Relaxed structures from a DFT study of interstitial Co in InAl7N8 (Cm)

They can include metastable forms and reference structures, such as a clean host or a free molecule. Learned potentials proposed many of the starting structures, and made any amorphous part.

A periodic cell (Al28CoIn4N32, charge +3), relaxed in r2SCAN:
65
Lattice="-5.0701 6.3149 5.4776 5.0701 6.3149 -5.4776 -5.1002 6.3149 -5.4806" pbc="T T T"
Al 0.034 11.087 -8.202
N -0.774 9.474 -7.514
Al -2.594 15.789 -7.355
Al -2.48 12.65 -7.338
N -0.584 12.631 -7.328
Al -2.724 9.476 -7.098
Al -0.06 6.35 -5.49
N 1.887 6.425 -5.545
In 0.015 9.475 -5.494
N 2.116 9.475 -5.531
N -2.976 12.631 -5.502
Al -0.061 12.599 -5.49
Al -5.028 15.79 -5.549
N -3.128 15.79 -5.498
N -3.211 9.474 -5.356
Al 2.546 7.929 -4.555
Al -2.508 14.214 -4.572
N -0.678 7.8 -4.503
Al -2.548 7.883 -4.497
N -5.751 7.981 -4.476
N -5.753 10.967 -4.477
Al -2.551 11.067 -4.497
N -0.681 11.15 -4.504
N -5.813 14.386 -4.467
N -5.812 17.194 -4.467
N -3.156 4.709 -2.775
Al -0.006 4.737 -2.763
N 1.984 4.686 -2.79
Al 0.006 7.877 -2.766
N 1.914 7.868 -2.757
Al 0.005 11.072 -2.767
N -3.156 14.239 -2.775
Al -5.079 7.916 -2.735
N -3.163 7.91 -2.69
Al -5.08 11.034 -2.736
N -3.164 11.039 -2.691
Al -5.036 14.176 -2.725
N -0.676 6.308 -1.991
N -5.775 9.475 -1.987
N -0.677 12.64 -1.991
Al -2.469 3.159 -1.873
Al -2.574 6.287 -1.89
N -0.548 9.474 -1.853
Al -7.551 12.614 -1.862
Al -2.575 12.661 -1.889
N -0.529 3.16 -1.832
Al -2.45 9.475 -1.845
N -5.655 12.633 -1.85
N -3.184 6.208 -0.069
In 0.025 6.304 -0.038
In -5.075 9.474 -0.04
N -8.045 12.635 -0.024
Al -0.052 3.16 0.053
N -2.903 9.473 0.071
Al -2.645 7.69 0.799
Al -2.643 11.258 0.8
Al -2.525 4.706 0.923
Al -7.578 11.052 0.905
N -5.691 7.774 0.972
N -5.691 11.175 0.971
Co -1.818 9.475 1.812
N -3.158 4.765 2.722
Al -5.075 7.897 2.715
N -3.085 7.95 2.689
In -5.045 6.329 5.437

A periodic cell (Al28CoIn4N32, charge +1, atomic moments summing to 2 μB), relaxed in r2SCAN:
65
Lattice="-5.0701 6.3149 5.4776 5.0701 6.3149 -5.4776 -5.1002 6.3149 -5.4806" pbc="T T T"
Al -0.092 11.154 -8.13
N -0.675 9.46 -7.46
Al -2.59 9.46 -7.309
Al -2.519 12.644 -7.307
N -0.604 12.688 -7.267
Al -2.59 15.775 -7.338
N 1.955 6.292 -5.457
N -3.13 9.46 -5.461
In 0.039 9.46 -5.486
N 2.142 9.46 -5.462
In -5.059 12.614 -5.496
N -2.956 12.609 -5.483
N -3.138 15.775 -5.513
Al 0.007 6.285 -5.435
Al -5.08 9.46 -5.444
Al -2.476 14.153 -4.556
N -0.639 7.761 -4.498
Al -2.516 7.882 -4.541
Al 2.572 7.878 -4.532
N -5.722 7.989 -4.478
N -5.722 10.931 -4.477
Al -2.516 11.038 -4.542
N -0.639 11.159 -4.499
N -5.703 14.316 -4.465
N -5.702 17.234 -4.465
Co -4.102 15.774 -3.663
Al 0.009 7.854 -2.764
Al 0.01 11.067 -2.765
N -3.163 4.744 -2.693
Al 0.023 4.739 -2.719
N 1.945 4.745 -2.715
Al -5.075 7.918 -2.74
N -3.166 7.897 -2.734
N 1.916 7.869 -2.733
Al -5.074 11.001 -2.74
N -3.166 11.023 -2.735
Al -5.162 14.079 -2.652
N -3.163 14.175 -2.694
N -0.683 6.308 -1.971
N -5.773 9.46 -1.97
N -0.682 12.613 -1.972
Al -2.505 9.46 -1.872
N -0.595 9.461 -1.914
Al -2.432 3.145 -1.783
N -0.534 3.145 -1.815
Al -2.566 6.325 -1.827
N -5.673 12.546 -1.789
Al -7.588 12.592 -1.829
Al -2.566 12.595 -1.828
Al -0.124 9.46 -0.128
Al -5.064 6.32 0.042
N -3.116 6.313 0.022
In -5.028 9.46 -0.024
N -2.9 9.46 -0.014
In -10.127 12.62 -0.018
N -8.025 12.626 -0.005
Al -2.498 4.727 0.945
Al -7.546 11.081 0.923
N -5.688 7.783 1.016
Al -2.504 7.883 0.952
Al -2.504 11.037 0.953
N -5.688 11.136 1.016
N -3.154 4.738 2.744
Al -5.046 7.866 2.757
N -3.124 7.861 2.763

A periodic cell (Al28CoIn4N32, charge -1), relaxed in r2SCAN:
65
Lattice="-5.0701 6.3149 5.4776 5.0701 6.3149 -5.4776 -5.1002 6.3149 -5.4806" pbc="T T T"
Al -0.039 11 -8.212
N -0.748 9.476 -7.391
Al -2.478 12.545 -7.361
Al -2.634 9.465 -7.277
N -0.574 12.61 -7.327
Co -3.414 14.196 -6.243
N -2.987 6.349 -5.452
N 2.112 9.494 -5.472
N -2.872 12.495 -5.461
N -3.147 15.975 -5.477
In -5.091 18.901 -5.463
Al -0.042 6.321 -5.409
N 1.905 6.297 -5.442
N -3.183 9.446 -5.43
In 0.006 9.448 -5.444
Al -5.127 9.482 -5.434
Al -0.096 12.611 -5.439
Al 2.544 7.896 -4.555
Al -2.549 7.895 -4.494
N -5.752 7.995 -4.49
N -5.763 10.967 -4.473
Al -2.543 10.997 -4.499
N -5.786 17.211 -4.468
N -0.674 7.777 -4.416
N -0.667 11.135 -4.448
Al -2.503 14.135 -4.36
N -5.885 14.325 -4.381
N 1.917 7.899 -2.82
N -3.211 4.71 -2.707
N 1.875 4.713 -2.726
Al -0.042 4.755 -2.708
Al -5.123 7.91 -2.742
N -3.22 7.915 -2.708
N -3.206 11.04 -2.701
Al -5.099 11.065 -2.733
Al -0.042 11.07 -2.708
Al -5.145 14.228 -2.696
Al -0.019 7.869 -2.632
N -3.215 14.221 -2.631
N -0.81 6.276 -1.972
N -5.776 9.497 -2
Al -7.644 9.571 -1.904
N -0.738 12.63 -1.935
Al -2.514 3.174 -1.811
N -0.597 3.159 -1.801
Al -2.666 6.314 -1.819
Al -2.554 9.472 -1.811
N -0.666 9.513 -1.831
Al -7.601 12.646 -1.802
N -5.683 12.628 -1.786
Al -2.622 12.61 -1.791
N -3.21 6.318 0.028
In -0.029 6.368 0.001
Al -0.026 9.395 0.022
In -5.161 9.463 -0.01
N -3.041 9.46 0.01
Al -2.548 4.766 0.938
Al -2.562 11.017 0.947
Al -2.621 7.894 0.98
Al -7.616 11.094 0.97
N -5.739 11.166 1.025
N -5.709 7.77 1.069
N -3.188 4.806 2.738
Al -5.088 7.876 2.808
N -3.202 7.879 2.813

A periodic cell (Al28CoIn4N32, charge -3), relaxed in r2SCAN:
65
Lattice="-5.0701 6.3149 5.4776 5.0701 6.3149 -5.4776 -5.1002 6.3149 -5.4806" pbc="T T T"
Al -0.036 11.056 -8.129
N -0.752 9.481 -7.418
Al -2.636 9.467 -7.304
Al -2.528 12.651 -7.31
N -0.612 12.658 -7.28
Al -2.785 15.787 -7.3
In -0.003 9.401 -5.462
N -3.159 9.455 -5.468
In -5.058 12.569 -5.459
N -2.966 12.644 -5.494
N -3.323 15.781 -5.454
N 2.089 6.433 -5.413
Al -5.106 9.495 -5.402
N 2.104 9.5 -5.438
Al -2.561 7.833 -4.559
Al -2.515 11.058 -4.576
N -0.643 11.166 -4.55
N -0.678 7.676 -4.527
Al 2.576 7.932 -4.488
N -5.72 8.042 -4.451
Al -2.619 14.251 -4.544
N -5.745 10.932 -4.397
N -5.654 14.203 -4.398
N -5.676 17.321 -4.373
N -3.118 11.044 -2.86
Al -0.029 7.818 -2.787
N -3.194 7.861 -2.752
Al -0.05 11.079 -2.792
Al -0.075 4.751 -2.739
N 1.874 4.755 -2.661
N 1.848 7.839 -2.726
Al -5.133 7.961 -2.693
Al -5.111 14.212 -2.677
N -3.188 14.258 -2.695
N -3.237 4.711 -2.627
Al -5.106 11.021 -2.536
N -6.047 9.424 -2.036
N -0.513 9.448 -1.986
N -0.688 12.66 -2.031
N -0.731 6.316 -1.918
Al -2.433 9.388 -1.899
Al -2.559 12.666 -1.872
Al -2.512 3.168 -1.788
N -0.594 3.163 -1.776
Al -2.613 6.308 -1.813
Al -7.681 12.652 -1.838
N -5.831 12.713 -1.849
Co -3.484 10.956 -0.826
N -3.156 6.326 0.042
Al -5.112 6.366 0.029
N -2.262 9.384 -0.004
Al -0.296 9.445 0.038
In -5.148 9.549 -0.038
Al -5.106 12.414 -0.047
N -8.171 12.629 -0.025
In -0.112 12.654 -0.028
Al -2.519 4.747 0.992
N -5.802 7.818 0.996
Al -2.437 7.863 0.968
Al -7.808 11.042 0.965
Al -2.468 11.018 1.052
N -6.009 11.179 1.133
N -3.235 4.787 2.745
Al -5.106 7.926 2.713
N -3.214 7.919 2.728

A periodic cell (Al28CoIn4N32, charge -2, atomic moments summing to 0.7 μB), relaxed in r2SCAN:
65
Lattice="-5.0701 6.3149 5.4776 5.0701 6.3149 -5.4776 -5.1002 6.3149 -5.4806" pbc="T T T"
Al -0.032 11.046 -8.141
N -0.75 9.475 -7.421
Al -2.634 9.462 -7.294
N -0.614 12.645 -7.283
Al -2.529 12.651 -7.304
Al -2.755 15.784 -7.298
In -0.007 9.416 -5.466
N -3.166 9.457 -5.459
In -5.062 12.583 -5.458
N -2.964 12.653 -5.488
N -3.302 15.788 -5.458
N 2.003 6.444 -5.442
Al -5.116 9.485 -5.413
N 2.1 9.499 -5.449
Al -0.045 12.664 -5.447
Al -2.565 7.843 -4.554
Al -2.527 11.061 -4.573
Al -2.593 14.261 -4.556
N -0.686 7.705 -4.507
Al 2.556 7.93 -4.504
N -5.741 8.02 -4.468
N -0.655 11.163 -4.526
N -5.751 10.929 -4.414
N -5.691 14.225 -4.41
N -5.703 17.309 -4.386
Al -0.026 7.828 -2.769
N -3.208 7.861 -2.751
N -3.148 11.063 -2.848
Al -0.039 11.076 -2.775
Al -0.073 4.757 -2.718
N 1.868 4.754 -2.65
N 1.857 7.847 -2.727
Al -5.14 7.931 -2.713
Al -5.106 14.216 -2.688
N -3.186 14.271 -2.721
N -3.228 4.715 -2.647
Al -5.111 11.005 -2.591
N -5.997 9.417 -2.026
N -0.689 12.66 -2.023
N -0.734 6.322 -1.915
Al -2.443 9.375 -1.915
N -0.535 9.451 -1.945
Al -2.554 12.701 -1.898
Al -2.511 3.173 -1.798
N -0.593 3.159 -1.784
Al -2.618 6.306 -1.811
Al -7.647 12.637 -1.83
N -5.772 12.68 -1.837
Co -3.426 10.958 -0.815
N -3.165 6.312 0.041
N -2.42 9.377 0.007
Al -0.296 9.451 0.034
In -5.13 9.555 -0.039
Al -5.111 12.469 -0.005
N -8.141 12.623 -0.019
In -0.075 12.641 -0.031
Al -2.525 4.741 0.981
N -5.766 7.829 0.987
Al -2.466 7.842 0.978
Al -7.772 11.039 0.964
Al -2.479 11.027 1.082
N -5.957 11.177 1.124
N -3.219 4.777 2.749
Al -5.092 7.92 2.719
N -3.198 7.899 2.751

A periodic cell (Al28CoIn4N32, atomic moments summing to 1 μB), relaxed in r2SCAN:
65
Lattice="-5.0701 6.3149 5.4776 5.0701 6.3149 -5.4776 -5.1002 6.3149 -5.4806" pbc="T T T"
Al -0.042 11.011 -8.195
N -0.746 9.471 -7.406
Al -2.632 9.458 -7.281
Al -2.475 12.544 -7.333
N -0.583 12.617 -7.295
Co -3.491 14.322 -6.275
N -2.988 6.335 -5.459
In -0.007 9.455 -5.456
N 2.101 9.474 -5.462
N -2.945 12.545 -5.451
In -5.092 18.917 -5.464
Al -0.051 6.313 -5.423
N 1.894 6.298 -5.443
Al -5.132 9.47 -5.433
N -3.186 9.457 -5.436
Al -0.045 12.61 -5.431
N -3.206 15.95 -5.418
Al -2.558 7.896 -4.508
Al 2.534 7.879 -4.547
N -5.763 7.993 -4.473
N -5.763 10.949 -4.467
Al -2.549 11.006 -4.505
N -0.674 11.147 -4.456
N -0.686 7.776 -4.447
Al -2.463 14.108 -4.368
N -5.839 14.315 -4.402
N -5.809 17.257 -4.44
N 1.895 7.855 -2.787
N -3.214 4.709 -2.695
Al -0.042 4.738 -2.71
N 1.873 4.722 -2.703
Al -5.111 7.903 -2.735
N -3.21 7.908 -2.711
Al -0.059 7.854 -2.686
N -3.192 11.038 -2.706
Al -5.084 11.065 -2.736
Al -0.038 11.068 -2.712
Al -5.13 14.224 -2.698
N -3.203 14.209 -2.656
N -0.794 6.271 -1.98
N -5.752 9.495 -1.99
Al -7.595 9.588 -1.935
N -0.732 12.625 -1.936
N -0.598 3.147 -1.802
Al -2.514 3.162 -1.809
Al -2.655 6.311 -1.823
Al -2.544 9.467 -1.817
N -0.642 9.493 -1.824
Al -7.594 12.647 -1.808
N -5.678 12.625 -1.798
Al -2.615 12.606 -1.789
N -3.178 6.314 0.028
In -0.061 6.333 -0.013
In -5.125 9.466 -0.002
N -3.008 9.465 0.014
Al -0.11 9.467 0.06
Al -2.543 4.751 0.934
Al -2.594 7.892 0.978
Al -2.578 11.037 0.963
Al -7.621 11.098 0.99
N -5.744 11.156 1.023
N -5.692 7.765 1.057
N -3.18 4.801 2.734
Al -5.077 7.869 2.805
N -3.188 7.877 2.799

A periodic cell (Al28CoIn4N32, charge +2, atomic moments summing to 1 μB), relaxed in r2SCAN:
65
Lattice="-5.0701 6.3149 5.4776 5.0701 6.3149 -5.4776 -5.1002 6.3149 -5.4806" pbc="T T T"
Al 0.026 11.09 -8.227
N -0.766 9.474 -7.521
Al -2.492 12.647 -7.333
N -0.586 12.633 -7.329
Al -2.594 15.789 -7.345
Al -2.743 9.474 -7.143
Al -0.063 6.346 -5.488
N 1.885 6.416 -5.534
In 0.005 9.474 -5.517
N 2.109 9.474 -5.526
N -2.96 12.626 -5.496
Al -0.063 12.603 -5.488
Al -5.045 15.789 -5.53
N -3.13 15.79 -5.492
N -3.205 9.475 -5.377
Al 2.544 7.93 -4.552
Al -2.514 14.213 -4.57
N -0.673 7.803 -4.502
Al -2.544 7.888 -4.505
N -5.753 7.993 -4.48
N -5.753 10.956 -4.48
Al -2.544 11.061 -4.505
N -0.673 11.146 -4.502
N -5.762 14.317 -4.506
N -5.762 17.261 -4.506
N -3.157 4.712 -2.769
N 1.938 4.741 -2.757
Al -0.009 4.754 -2.76
Al 0.002 7.88 -2.762
Al 0.002 11.069 -2.762
N -3.157 14.237 -2.769
Al -5.085 7.917 -2.74
N -3.168 7.913 -2.698
N 1.913 7.877 -2.749
Al -5.085 11.031 -2.74
N -3.169 11.036 -2.698
Al -5.044 14.173 -2.75
N -0.695 6.316 -1.994
N -5.773 9.474 -1.976
N -0.695 12.634 -1.994
Al -2.474 3.16 -1.869
Al -2.583 6.294 -1.881
N -0.55 9.475 -1.851
Al -7.561 12.617 -1.855
N -5.655 12.631 -1.852
Al -2.582 12.655 -1.881
N -0.539 3.16 -1.837
Al -2.453 9.475 -1.837
N -3.186 6.217 -0.056
In 0.04 6.291 -0.05
Al -0.051 3.16 0.046
In -5.051 9.474 -0.03
N -8.03 12.638 -0.018
N -2.887 9.474 0.068
Al -2.608 7.686 0.836
Al -2.608 11.262 0.836
Al -2.526 4.704 0.926
Al -7.584 11.052 0.908
N -5.698 7.777 0.972
N -5.699 11.172 0.971
Co -1.794 9.474 1.795
N -3.157 4.757 2.728
Al -5.079 7.881 2.718
N -3.132 7.893 2.721
In -5.03 6.344 5.428

A periodic cell (Al28CoIn4N32, charge +2, atomic moments summing to 2.8 μB), relaxed in r2SCAN:
65
Lattice="-5.0701 6.3149 5.4776 5.0701 6.3149 -5.4776 -5.1002 6.3149 -5.4806" pbc="T T T"
Al 0.033 11.098 -8.205
N -0.725 9.474 -7.461
Al -2.597 15.789 -7.357
Al -2.498 12.645 -7.338
N -0.59 12.638 -7.325
Al -2.761 9.475 -7.147
Al -5.032 15.789 -5.553
Al -0.066 6.344 -5.483
N 1.884 6.416 -5.537
In 0.022 9.475 -5.487
N 2.128 9.474 -5.522
N -2.956 12.627 -5.5
Al -0.066 12.605 -5.484
N -3.124 15.79 -5.498
N -3.207 9.475 -5.372
Al -2.511 14.211 -4.571
N -0.676 7.797 -4.494
Al -2.546 7.885 -4.506
Al 2.544 7.925 -4.548
N -5.755 7.987 -4.48
N -5.755 10.961 -4.48
Al -2.546 11.064 -4.506
N -0.676 11.153 -4.494
N -5.755 14.321 -4.505
N -5.755 17.257 -4.505
N -3.153 4.711 -2.769
N 1.937 4.74 -2.759
Al -0.008 4.752 -2.76
Al -0.003 7.876 -2.76
Al -0.003 11.073 -2.76
N -3.153 14.238 -2.769
Al -5.087 7.916 -2.744
N -3.174 7.909 -2.705
N 1.907 7.875 -2.749
Al -5.087 11.033 -2.744
N -3.174 11.04 -2.704
Al -5.037 14.166 -2.727
N -0.696 6.313 -1.994
N -5.785 9.475 -1.998
N -0.696 12.636 -1.995
Al -2.47 3.16 -1.867
Al -2.58 6.297 -1.882
N -0.561 9.475 -1.857
Al -7.568 12.619 -1.86
Al -2.58 12.652 -1.882
N -0.535 3.16 -1.833
Al -2.474 9.475 -1.844
N -5.66 12.625 -1.848
N -3.186 6.218 -0.06
In 0.042 6.293 -0.05
In -5.067 9.475 -0.051
Al -0.057 3.159 0.049
N -2.924 9.475 0.029
N -8.026 12.637 -0.022
Al -2.639 7.718 0.823
Al -2.639 11.231 0.823
Al -2.526 4.709 0.929
Al -7.581 11.053 0.907
N -5.699 7.78 0.973
N -5.699 11.169 0.973
Co -1.685 9.475 1.816
N -3.163 4.759 2.729
Al -5.078 7.882 2.718
N -3.133 7.895 2.719
In -5.028 6.34 5.427

A periodic cell (Al28CoIn4N32, charge +2, atomic moments summing to 1 μB), relaxed in r2SCAN:
65
Lattice="-5.0701 6.3149 5.4776 5.0701 6.3149 -5.4776 -5.1002 6.3149 -5.4806" pbc="T T T"
Al -0.071 11.056 -8.236
Al 2.468 9.527 -7.465
N -0.75 9.517 -7.439
Al -2.665 9.522 -7.279
Al -2.557 12.633 -7.302
N -0.638 12.597 -7.268
Al -2.615 15.834 -7.347
N 1.9 6.335 -5.483
N -2.982 6.371 -5.49
Al -0.03 6.36 -5.452
In 0.022 9.525 -5.51
N 2.244 9.514 -5.517
N -2.985 12.669 -5.485
N -3.149 15.836 -5.499
N -3.033 9.525 -5.37
Al -2.453 7.903 -4.568
Al -2.557 14.253 -4.573
N -0.587 7.831 -4.47
Al 2.451 7.852 -4.502
N -5.826 7.992 -4.459
N -5.74 10.963 -4.458
Al -2.46 11.145 -4.544
N -0.59 11.208 -4.467
N -5.758 14.347 -4.501
N -5.766 17.295 -4.499
Co -4.371 9.515 -3.841
N -3.234 4.794 -2.774
Al -0.044 4.802 -2.779
N -3.241 8.005 -2.787
Al -5.135 14.293 -2.757
N -3.228 14.261 -2.769
N 1.864 4.786 -2.726
Al -5.207 7.783 -2.68
Al -0.012 7.926 -2.712
N 1.901 7.908 -2.7
N -3.198 11.099 -2.737
Al -0.008 11.12 -2.715
Al -5.143 11.255 -2.658
N -5.724 9.522 -2.094
N -0.747 6.359 -1.992
N -0.728 12.689 -1.984
N -0.685 3.202 -1.948
Al -2.625 6.358 -1.862
Al -2.482 9.543 -1.813
N -0.58 9.522 -1.835
Al -7.626 12.716 -1.833
Al -2.605 12.701 -1.847
N -5.712 12.75 -1.799
Al -0.791 3.162 -0.122
In -5.07 9.516 -0.051
In 0.018 6.344 -0.046
Al -5.094 6.358 0.032
N -3.146 6.375 -0.005
N -2.972 9.515 -0.014
Al -0.019 9.511 0.012
Al -2.534 7.958 0.942
Al -7.626 11.101 0.902
Al -2.542 11.078 0.941
Al -2.59 4.838 0.973
N -5.749 7.832 0.955
N -5.751 11.202 0.952
Al -5.105 7.921 2.699
N -3.198 7.941 2.749
N -3.159 4.813 2.764
In -5.051 6.351 5.441

A periodic cell (Al28CoIn4N32, charge +1, atomic moments summing to 2 μB), relaxed in r2SCAN:
65
Lattice="-5.0701 6.3149 5.4776 5.0701 6.3149 -5.4776 -5.1002 6.3149 -5.4806" pbc="T T T"
Al -0.049 10.991 -8.188
N -0.742 9.442 -7.417
Al -2.622 9.46 -7.254
Al -2.489 12.61 -7.303
N -0.565 12.604 -7.282
Al -2.606 15.764 -7.296
N 2.113 9.447 -5.455
In 0.009 9.451 -5.473
N -2.927 12.619 -5.47
N -2.97 6.284 -5.431
Al -0.024 6.287 -5.427
N 1.924 6.287 -5.437
Al -5.116 9.44 -5.417
N -3.161 9.461 -5.413
In -4.997 12.529 -5.431
Al -0.034 12.612 -5.423
Al -5.062 15.799 -5.398
N -3.147 15.756 -5.442
N -0.653 7.76 -4.464
Al -2.527 7.87 -4.511
Al 2.552 7.869 -4.515
Al -2.518 11.041 -4.523
N -0.648 11.14 -4.451
Al -2.519 14.19 -4.504
N -5.743 7.974 -4.447
N -5.763 10.9 -4.445
N -5.762 14.288 -4.428
N -5.747 17.239 -4.45
Al 0.032 7.849 -2.754
N -3.209 4.635 -2.729
Al -0.003 4.718 -2.708
N 1.913 4.73 -2.692
Al -5.096 7.89 -2.709
N -3.166 7.895 -2.694
N 1.922 7.852 -2.702
Al -5.131 11.028 -2.709
N -3.221 11.081 -2.741
Al 0.001 11.069 -2.711
Al -5.094 14.201 -2.691
N -3.18 14.209 -2.705
N -0.728 6.274 -1.954
Al -2.686 6.182 -1.873
N -5.785 9.452 -1.944
Al -2.579 9.586 -1.891
N -0.727 12.607 -1.937
Al -2.495 3.119 -1.803
N -0.579 3.139 -1.789
N -0.58 9.487 -1.825
Al -7.583 12.597 -1.774
N -5.671 12.61 -1.794
Al -2.609 12.632 -1.809
Co -1.563 7.888 -0.873
N -3.14 6.3 0.047
In -5.066 9.449 0.011
N -2.939 9.433 0.015
In -10.148 12.609 0.008
Al -2.53 4.706 0.973
N -5.711 7.766 1.041
Al -7.599 11.015 0.96
Al -2.517 11.031 0.971
N -5.724 11.132 1.029
Al -2.602 7.869 1.125
N -3.157 4.737 2.788
Al -5.107 7.857 2.8
N -3.2 7.852 2.866

A periodic cell (Al28CoIn4N32, atomic moments summing to 1 μB), relaxed in r2SCAN:
65
Lattice="-5.0701 6.3149 5.4776 5.0701 6.3149 -5.4776 -5.1002 6.3149 -5.4806" pbc="T T T"
Al -0.059 11.008 -8.194
N -0.768 9.46 -7.401
Al -2.606 15.775 -7.39
Al -2.634 9.459 -7.288
Al -2.503 12.614 -7.32
N -0.591 12.622 -7.302
N -3.217 15.775 -5.653
N -2.951 6.346 -5.488
Al 0.018 6.333 -5.467
N 1.943 6.3 -5.451
In 0.039 9.46 -5.488
In -5.059 12.637 -5.482
N -2.95 12.573 -5.488
Al 0.018 12.587 -5.468
Al -5.089 9.46 -5.427
N -3.159 9.46 -5.437
N 2.144 9.46 -5.449
N -0.649 7.774 -4.479
Al -2.524 7.903 -4.527
Al 2.568 7.869 -4.534
N -5.728 7.981 -4.48
N -5.728 10.938 -4.48
Al -2.524 11.015 -4.526
N -0.649 11.146 -4.479
Al -2.406 14.063 -4.544
N -5.786 14.296 -4.476
N -5.786 17.253 -4.476
Co -3.493 15.775 -3.833
Al 0.017 4.75 -2.715
N 1.913 4.739 -2.707
N 1.912 7.846 -2.746
Al -5.085 7.889 -2.737
N -3.175 7.897 -2.723
Al -0.003 7.862 -2.739
Al -5.085 11.032 -2.738
N -3.175 11.023 -2.723
Al -0.003 11.057 -2.739
Al -5.128 14.226 -2.717
N -3.183 4.754 -2.626
N -3.183 14.166 -2.625
N -0.696 6.307 -1.96
N -5.783 9.461 -1.994
N -0.696 12.613 -1.96
N -0.61 9.459 -1.866
Al -2.417 3.146 -1.766
N -0.524 3.146 -1.806
Al -2.582 6.325 -1.809
Al -2.516 9.46 -1.842
Al -7.573 12.62 -1.842
N -5.661 12.614 -1.824
Al -2.582 12.595 -1.808
N -3.127 6.305 0.026
In -5.088 9.46 -0.028
N -2.968 9.46 -0.006
Al -0.11 9.46 -0.027
In -10.13 12.597 -0.006
Al -2.502 4.736 0.944
Al -7.477 11.171 0.933
N -5.641 7.736 1
Al -2.553 7.884 0.956
Al -2.554 11.035 0.956
N -5.641 11.183 1
N -3.159 4.759 2.732
Al -5.054 7.856 2.763
N -3.158 7.866 2.771

A periodic cell (Al28CoIn4N32, charge -1), relaxed in r2SCAN:
65
Lattice="-5.0701 6.3149 5.4776 5.0701 6.3149 -5.4776 -5.1002 6.3149 -5.4806" pbc="T T T"
Al -0.047 11.049 -8.269
Al -2.519 9.361 -7.712
N -0.672 9.43 -7.572
Al 2.499 9.471 -7.319
N -0.593 12.64 -7.338
Al -2.494 12.683 -7.331
Al -2.634 15.793 -7.311
Co -3.38 10.772 -6.478
In -0.134 9.493 -5.551
N -2.985 6.335 -5.491
N 1.894 6.352 -5.488
N 2.008 9.479 -5.493
Al -0.074 12.641 -5.47
N -3.183 15.812 -5.467
Al -0.052 6.32 -5.449
N -2.934 12.7 -5.425
N -3.223 9.488 -5.077
N -0.677 7.791 -4.489
Al -2.559 7.893 -4.484
Al 2.487 7.921 -4.543
N -5.809 8.03 -4.485
N -5.753 14.266 -4.545
Al -2.549 14.254 -4.529
N -5.75 17.27 -4.542
N -5.866 10.954 -4.425
Al -2.514 11.111 -4.393
N -0.642 11.185 -4.449
N 1.921 4.809 -2.903
N -3.22 4.72 -2.754
Al -5.118 7.935 -2.755
Al -5.081 14.165 -2.804
Al -0.03 4.747 -2.677
N -3.222 7.894 -2.688
Al -0.043 7.881 -2.744
N 1.873 7.899 -2.719
Al -5.132 11.034 -2.729
Al -0.017 11.069 -2.714
N -3.202 14.225 -2.74
N -3.215 11.079 -2.638
N -0.796 6.348 -2.016
N -5.819 9.473 -1.954
N -0.729 12.634 -1.975
N -0.69 3.106 -1.859
Al -2.654 6.299 -1.853
Al -2.526 9.469 -1.855
N -0.607 9.476 -1.846
Al -7.597 12.61 -1.849
N -5.688 12.634 -1.826
Al -2.614 12.669 -1.826
In 0.023 6.216 -0.085
In 0.009 0.056 -0.023
Al -0.038 3.216 0.028
N -3.203 6.284 -0.024
In -5.065 9.496 -0.005
N -2.957 9.46 -0.023
Al -0.032 9.458 -0.001
Al -2.531 7.827 0.838
Al -2.523 11.088 0.849
Al -2.613 4.727 0.944
Al -7.624 11.067 0.935
N -5.745 7.805 0.979
N -5.751 11.169 1.016
N -3.184 7.77 2.629
Al -5.117 7.879 2.723
N -3.197 4.744 2.778
